Relaxed structures: amorphous Si93Zr7 oxynitride with 62% N

A learned potential made each cell by melting and quenching, and DFT then relaxed it at 0 K.

A cell of the glass, with its volume free (N38O23Si37Zr3), relaxed in r2SCAN+rVV10:
101
Lattice="10.5512 0 0 0 10.5512 0 0 0 10.5512" pbc="T T T"
Zr 0.909 1.757 0.019
N 6.765 2.112 0.054
Si 10.116 4.181 0.107
Si 8.687 6.794 0.196
O 1.963 10.165 0.348
N 1.172 3.784 0.569
N 9.54 1.208 0.81
O 6.05 9.504 0.881
O 5.388 4.161 0.999
Si 2.31 4.938 1.13
O 9.157 4.024 1.4
Si 6.086 2.801 1.605
O 8.783 6.626 1.785
O 3.903 10.23 1.947
Si 2.318 10.226 1.973
N 1.308 1.114 2.194
Si 10.038 0.91 2.332
Si 5.401 9.722 2.358
N 5.075 1.904 2.65
N 2.611 5.359 2.641
N 7.413 2.767 2.796
Si 8.93 3.517 2.939
O 9.566 10.035 2.871
O 5.12 8.234 3.026
O 1.768 9.132 2.995
N 6.777 10.412 3.161
Si 8.191 6.418 3.271
N 10.025 2.259 3.466
Si 6.454 1.521 3.588
Si 1.162 2.049 3.688
N 6.585 5.984 3.709
O 8.228 8.033 3.659
Si 8.194 9.643 3.686
N 9.01 4.965 3.921
O 1.961 3.31 4.244
Si 2.784 4.767 4.183
Si 5.666 7.329 4.243
N 4.328 3.973 4.548
O 1.985 0.97 4.592
O 4.283 10.437 4.612
Si 5.668 4.941 4.832
Zr 3.957 1.953 4.919
Zr 1.763 9.48 4.964
O 8.477 10.48 5.054
N 6.141 1.767 5.234
N 4.794 6.322 5.348
O 0.222 8.296 5.297
N 6.291 8.487 5.392
N 2.095 5.705 5.514
Si 8.776 5.054 5.618
N 3.337 8.386 5.689
Si 4.784 9.322 5.668
N 8.628 6.74 5.905
N 6.941 4.345 6.078
Si 3.342 6.75 6.149
N 0.322 0.279 6.429
Si 9.222 0.375 6.384
Si 6.931 2.431 6.501
Si 9.94 7.683 6.502
Si 7.416 7.848 6.519
N 10.039 4.305 6.573
N 8.579 1.949 6.87
Si 1.08 5.145 6.868
N 3.61 1.73 7.046
O 5.105 9.97 7.097
N 8.739 8.995 7.194
N 0.34 6.738 7.555
Si 6.742 5.107 7.741
N 6.802 6.83 7.702
Si 1.153 0.408 7.846
Si 9.269 3.318 7.808
O 3.324 6.677 7.776
Si 3.97 0.259 7.889
O 6.199 2.332 7.946
N 2.018 4.248 7.856
N 2.533 9.898 8.112
Si 2.829 2.859 8.18
O 8.047 4.327 8.297
N 1.578 1.783 8.698
Si 8.481 9.286 8.942
N 5.558 5.24 8.959
O 0.3 10.075 9.044
O 6.873 8.91 9.147
O 8.356 0.349 9.188
Si 6.063 6.936 9.242
Si 0.143 7.021 9.232
N 4.842 0.342 9.391
Si 5.513 1.923 9.393
Si 3.239 6.918 9.378
N 4.097 2.949 9.495
N 9.626 2.863 9.494
Si 1.714 9.323 9.515
N 4.665 7.905 9.656
N 1.693 7.657 9.773
N 9.363 8.085 9.794
Si 5.491 9.41 9.935
Si 4.617 4.45 10.119
N 9.937 5.751 10.106
Si 8.407 1.645 10.217
N 3.301 5.532 10.414
O 7.109 6.67 10.476

A cell of the glass, with its volume free (N38O23Si37Zr3), relaxed in r2SCAN+rVV10:
101
Lattice="10.7722 0 0 0 10.7722 0 0 0 10.7722" pbc="T T T"
O 6.749 0.089 0.409
Si 2.706 3.489 0.366
N 8.688 9.159 0.407
O 2.129 7.32 0.489
N 6.974 2.614 0.644
Si 3.457 0.697 0.715
N 2.218 1.92 0.949
N 0.015 5.269 0.932
Si 3.352 6.265 0.869
O 8.502 6.617 0.913
Si 10.11 10.043 0.909
Si 9.116 5.096 1.021
N 3.425 9.736 1.015
Si 5.403 2.832 1.117
N 10.215 0.937 1.165
Si 4.889 8.706 1.441
N 2.626 4.812 1.515
N 4.748 1.309 1.661
Si 8.952 7.955 1.69
O 4.272 7.246 1.843
Si 6.158 0.331 1.898
Si 0.864 1.623 1.91
Zr 8.564 2.232 1.978
Si 0.994 4.799 2.18
N 10.324 8.992 2.235
N 8.377 4.318 2.339
O 5.523 3.743 2.536
N 5.888 9.52 2.577
N 0.414 3.121 2.704
O 1.393 0.53 2.998
N 7.06 1.271 2.951
Si 6.891 4.551 3.104
O 6.511 6.111 3.288
N 8.592 7.778 3.388
O 0.975 5.669 3.566
Si 9.53 9.214 3.799
O 9.365 1.788 4.182
Si 10.631 2.84 4.334
Si 7.374 7.028 4.324
Si 6.42 9.671 4.305
Zr 5.726 2.157 4.351
N 8.125 10.087 4.43
Si 1.232 0.334 4.606
N 7.102 3.752 4.596
N 10.539 10.213 4.861
N 5.387 0.042 4.998
N 10.077 4.244 5.114
Si 0.672 5.342 5.133
N 6.324 8.126 5.14
Si 9.133 0.441 5.206
N 3.842 2.515 5.222
O 2.577 10.491 5.179
N 1.006 1.958 5.256
Si 8.371 4.503 5.494
O 8.094 6.109 5.452
O 4.518 6.2 5.765
N 2.076 4.581 5.861
O 0.278 6.705 5.915
Si 4.031 10.308 5.917
Si 2.292 2.874 5.954
Si 5.17 7.603 6.314
N 3.878 8.695 6.438
Si 3.41 5.414 6.715
N 8.808 1.034 6.763
Si 4.321 2.042 6.803
O 5.913 2.43 6.868
N 7.997 3.955 7.054
N 4.133 0.424 7.351
Si 0.778 6.969 7.449
Si 6.302 3.911 7.54
N 2.47 6.581 7.541
N 2.827 2.513 7.586
Si 8.968 2.629 7.597
N 4.624 4.604 7.718
Si 2.812 8.26 7.713
N 1.092 8.645 7.758
O 10.42 3.199 7.995
O 5.568 7.421 7.97
Si 8.426 0.341 8.342
O 1.435 0.398 8.44
Si 2.916 1.016 8.414
O 10.597 6.259 8.512
Si 0.544 9.888 8.745
O 7.331 9.989 8.814
O 9.787 10.297 8.801
N 8.201 1.901 8.972
N 6.466 4.109 9.206
N 3.415 8.61 9.273
Zr 0.02 4.543 9.502
Si 4.853 4.61 9.491
Si 4.894 7.642 9.469
O 1.854 3.908 9.844
O 3.604 0.843 9.865
Si 7.629 3.154 9.997
N 4.37 6.111 10.187
N 8.971 4.071 10.431
O 0.88 9.537 10.428
Si 7.171 9.518 10.391
N 4.352 3.459 10.698
N 5.84 8.45 10.679
Si 2.447 8.807 10.706

A cell of the glass, with its volume free (N36O22Si36Zr2), relaxed in r2SCAN+rVV10:
96
Lattice="10.3804 0 0 0 10.3804 0 0 0 10.3804" pbc="T T T"
N 4.363 4.304 0.068
Si 4.341 0.476 0.182
Si 10.297 8.489 0.297
O 4.901 9.341 0.302
O 0.97 2.228 0.417
Si 5.639 3.197 0.542
Si 5.691 7.965 0.476
Si 9.741 2.439 0.561
N 9.514 4.168 0.609
O 7.256 8.278 0.552
N 9.569 6.985 0.662
N 2.828 0.415 0.899
Si 2.031 9.304 1.108
N 5.128 1.683 1.157
Si 2.03 1.777 1.517
Si 8.144 7.332 1.541
N 0.38 9.546 1.613
Si 3.755 4.406 1.675
N 7.648 5.799 1.934
O 5.236 7.327 1.904
O 3.127 5.816 2.038
N 9.23 1.593 2.09
Si 9.032 4.721 2.141
N 2.767 3.168 2.2
O 2.837 8.398 2.192
N 5.407 3.914 2.361
Si 3.789 7.178 2.605
Si 10.362 0.389 2.778
Si 5.19 2.152 2.878
O 8.253 8.253 2.857
N 1.415 1.297 3.057
N 7.995 3.745 3.06
Si 6.781 4.919 3.122
O 10.326 5.027 3.082
O 6.601 1.546 3.394
Si 8.156 2.143 3.38
Si 2.333 2.56 3.806
N 4.015 1.982 4.183
N 9.735 10.106 4.189
N 3.968 7.071 4.278
Si 8.708 8.744 4.298
O 4.177 9.68 4.425
N 6.59 5.732 4.585
Si 0.322 4.875 4.668
O 1.619 8.643 4.828
N 1.508 3.556 4.923
N 8.642 2.014 5.045
O 1.185 6.201 5.019
Si 3.229 8.466 4.967
Si 5.049 6.052 5.168
O 7.601 9.628 5.183
Si 4.224 0.662 5.309
N 9.367 7.574 5.329
Si 8.799 0.393 5.492
O 4.366 4.61 5.526
N 9.329 4.733 5.734
Si 0.666 7.59 5.673
O 2.89 0.463 6.248
Si 9.028 3.157 6.315
N 5.425 1.034 6.448
Zr 8.017 6.426 6.445
O 3.379 8.284 6.549
O 5.511 6.846 6.56
Si 1.6 3.459 6.685
Zr 4.955 3.207 6.777
N 9.26 0.191 7.117
N 0.142 2.635 7.12
O 1.619 4.989 7.173
N 2.987 2.748 7.396
N 1 7.686 7.416
N 7.69 2.976 7.491
Si 4.427 7.621 7.537
O 7.818 8.113 7.56
Si 2.862 1.077 7.794
Si 5.546 0.117 7.912
Si 10.305 1.233 8.073
N 5.673 4.652 8.133
O 5.244 8.898 8.061
Si 1.725 6.256 8.155
Si 8.373 9.483 8.186
N 1.39 0.35 8.33
N 3.452 6.469 8.446
Si 7.271 4.269 8.618
Si 0.938 9.043 8.56
N 7.079 0.261 8.678
N 8.445 5.472 8.659
N 4.259 0.832 8.865
Si 7.718 1.844 8.89
Si 4.652 5.491 9.222
N 9.69 9.158 9.233
N 9.309 1.698 9.447
O 0.811 5.75 9.409
O 5.532 6.763 9.789
N 6.965 3.069 9.914
Si 9.642 5.572 9.909
N 1.591 8.45 10.062

A cell of the glass, with its volume free (N38O23Si37Zr3), relaxed in r2SCAN+rVV10:
101
Lattice="10.6428 0 0 0 10.6428 0 0 0 10.6428" pbc="T T T"
O 9.52 6.924 0.022
N 5.625 0.408 0.227
O 2.791 10.476 0.234
Si 2.366 1.593 0.323
Zr 10.508 5.235 0.282
Si 3.896 9.144 0.521
N 3.741 2.672 0.571
Si 8.371 7.682 0.831
N 8.566 4.351 0.868
Si 2.403 6.433 0.87
N 3.803 5.416 0.982
O 2.842 8.008 0.969
O 7.554 6.638 1.786
O 9.037 8.811 1.785
N 4.959 9.297 1.846
Si 5.657 0.283 1.921
N 1.84 1.942 1.928
Si 7.621 5.038 2.037
N 1.226 6.004 2.026
Si 3.456 2.512 2.328
O 9.856 1.224 2.35
N 6.058 4.523 2.452
Si 4.518 5.258 2.541
N 7.077 0.948 2.576
N 4.501 1.232 2.961
Si 0.586 1.72 3.073
Si 8.582 0.775 3.275
Si 4.43 8.528 3.287
Si 9.415 8.677 3.345
N 3.772 3.842 3.387
O 8.306 4.307 3.445
N 4.191 6.782 3.384
Zr 6.473 2.777 3.585
Si 0.934 6.666 3.557
N 0.442 8.392 3.599
N 3.03 9.463 3.834
O 8.409 7.594 4.012
O 9.031 10.086 4.045
N 0.247 3.052 4.128
O 10.326 5.759 4.129
Si 4.138 0.082 4.309
N 5.449 9.579 4.337
N 1.183 0.734 4.381
Si 9.713 4.296 4.369
Si 1.437 9.632 4.439
O 8.409 1.874 4.531
Si 3.941 3.59 5.147
Si 3.706 6.606 5.087
N 1.934 6.68 5.076
N 5.476 2.714 5.351
Si 1.127 2.201 5.479
Si 8.305 7.495 5.633
O 3.794 0.752 5.739
N 5.074 7.364 5.817
Si 5.846 8.876 5.844
N 2.503 3.143 5.898
N 4.228 5.138 5.882
N 9.105 3.977 5.968
O 1.276 9.12 6.018
Si 9.09 2.239 6.083
O 9.838 7.582 6.112
O 7.442 8.775 6.118
N 7.462 6.131 6.182
Si 0.82 7.554 6.198
Si 5.726 5.951 6.592
N 10.638 1.872 6.72
Si 6.177 2.527 6.922
N 7.768 1.765 7.025
Si 8.081 4.797 7.042
N 5.122 9.594 7.155
Si 4.244 0.406 7.286
N 6.371 4.188 7.29
Zr 2.434 4.825 7.497
O 0.796 6.669 7.613
N 3.098 7.398 7.957
N 5.131 1.7 8.06
O 1.181 3.601 8.102
Si 4.044 8.742 8.193
N 3.055 10.253 8.172
O 5.702 6.327 8.252
Si 8.218 1.05 8.564
Si 0.235 2.287 8.633
O 9.772 0.924 8.816
N 8.168 4.922 8.807
Si 6.433 5.004 8.855
Si 1.681 7.385 8.858
N 7.058 10.54 8.896
O 3.627 4.312 8.972
Si 1.883 10.358 9.315
O 1.138 8.905 9.352
Si 6.107 1.315 9.518
N 1.444 1.346 9.572
N 7.5 2.273 9.648
N 10.167 3.363 9.806
N 4.779 8.782 9.765
Si 8.515 3.606 9.995
N 1.592 6.173 10.031
Si 6.305 9.551 10.001
O 5.807 4.376 10.201
Si 4.182 4.193 10.47
O 7.307 8.448 10.564

A cell of the glass, with its volume free (N38O23Si37Zr3), relaxed in r2SCAN+rVV10:
101
Lattice="10.6182 0 0 0 10.6182 0 0 0 10.6182" pbc="T T T"
N 6.704 8.097 0.043
O 6.744 0.364 0.1
O 4.168 0.584 0.071
O 5.348 2.795 0.075
Zr 9.288 3.857 0.152
O 0.596 5.358 0.192
Si 4.952 4.346 0.387
N 8.837 6.335 0.374
N 0.678 7.997 0.528
Si 0.063 1.532 0.652
Si 7.093 6.586 0.826
Si 6.731 9.571 0.945
Si 10.41 6.635 0.958
O 2.814 9.221 0.989
N 0.303 3.086 1.345
Si 3.949 10.275 1.408
O 7.865 3.584 1.519
Si 1.79 8.341 1.843
O 10.575 0.532 1.903
O 2.641 6.888 1.948
N 5.343 9.489 1.896
O 8.095 9.629 1.854
O 4.785 4.534 2.022
N 6.564 6.638 2.431
O 0.054 6.468 2.511
N 3.186 0.586 2.641
Zr 3.814 2.523 2.737
O 2.243 4.275 2.736
Si 7.345 2.783 2.812
Si 0.672 3.574 2.891
N 5.769 2.052 3.038
Si 2.838 5.832 3.139
N 8.412 1.505 3.224
Si 5.79 5.373 3.218
Si 8.141 10.376 3.338
Si 10.095 1.05 3.382
N 1.433 9.075 3.445
Zr 5.624 8.335 3.684
N 6.761 4.155 3.949
N 0.512 2.224 3.995
N 4.349 6.151 4.004
Si 2.75 10.217 3.965
N 10.42 4.539 4.085
Si 0.185 6.191 4.124
O 6.907 9.782 4.077
N 9.663 10.208 4.18
O 3.917 9.148 4.358
N 1.88 6.292 4.493
Si 5.703 2.928 4.567
N 4.033 3.329 4.6
Si 0.116 8.96 4.663
N 9.843 7.408 4.765
O 2.482 0.683 5.195
Si 0.123 3.349 5.285
Si 3.293 6.5 5.461
N 6.746 7.562 5.455
Si 8.404 7.161 5.754
O 6.302 2.293 5.912
Si 3.266 3.738 6.092
N 1.581 3.5 6.174
O 6.175 10.379 6.195
O 8.608 5.589 6.28
N 0.769 9.108 6.313
Si 6.914 8.934 6.53
N 3.628 5.283 6.638
N 3.226 7.67 6.718
N 8.593 8.626 6.742
Si 2.854 1.164 6.77
N 9.813 3.183 6.764
N 3.912 2.547 7.117
Si 2.374 9.076 7.112
Si 8.566 4.306 7.324
N 3.589 10.346 7.258
Si 5.675 2.591 7.391
Si 10.044 8.914 7.542
Si 0.799 2.951 7.614
Si 5.261 10.418 7.562
N 1.404 1.336 7.717
N 6.711 3.972 7.816
Si 3.541 6.46 7.919
N 6.022 9.015 8.071
N 5.725 1.238 8.438
N 7.462 6.685 8.548
O 10.042 10.269 8.482
N 5.029 6.479 8.674
N 10.237 7.534 8.652
N 9.175 4.752 8.847
Si 6.368 5.375 8.765
N 1.798 9.214 8.752
Si 0.95 0.131 8.865
O 1.279 3.777 8.949
N 2.226 6.462 9.072
Si 6.209 7.746 9.072
Si 9.012 6.428 9.153
Si 1.147 7.811 9.468
Si 1.919 4.982 9.857
Si 5.535 1.263 10.124
O 1.145 0.805 10.318
O 9.442 1.949 10.271
O 3.367 4.473 10.49
N 6.303 5.25 10.534
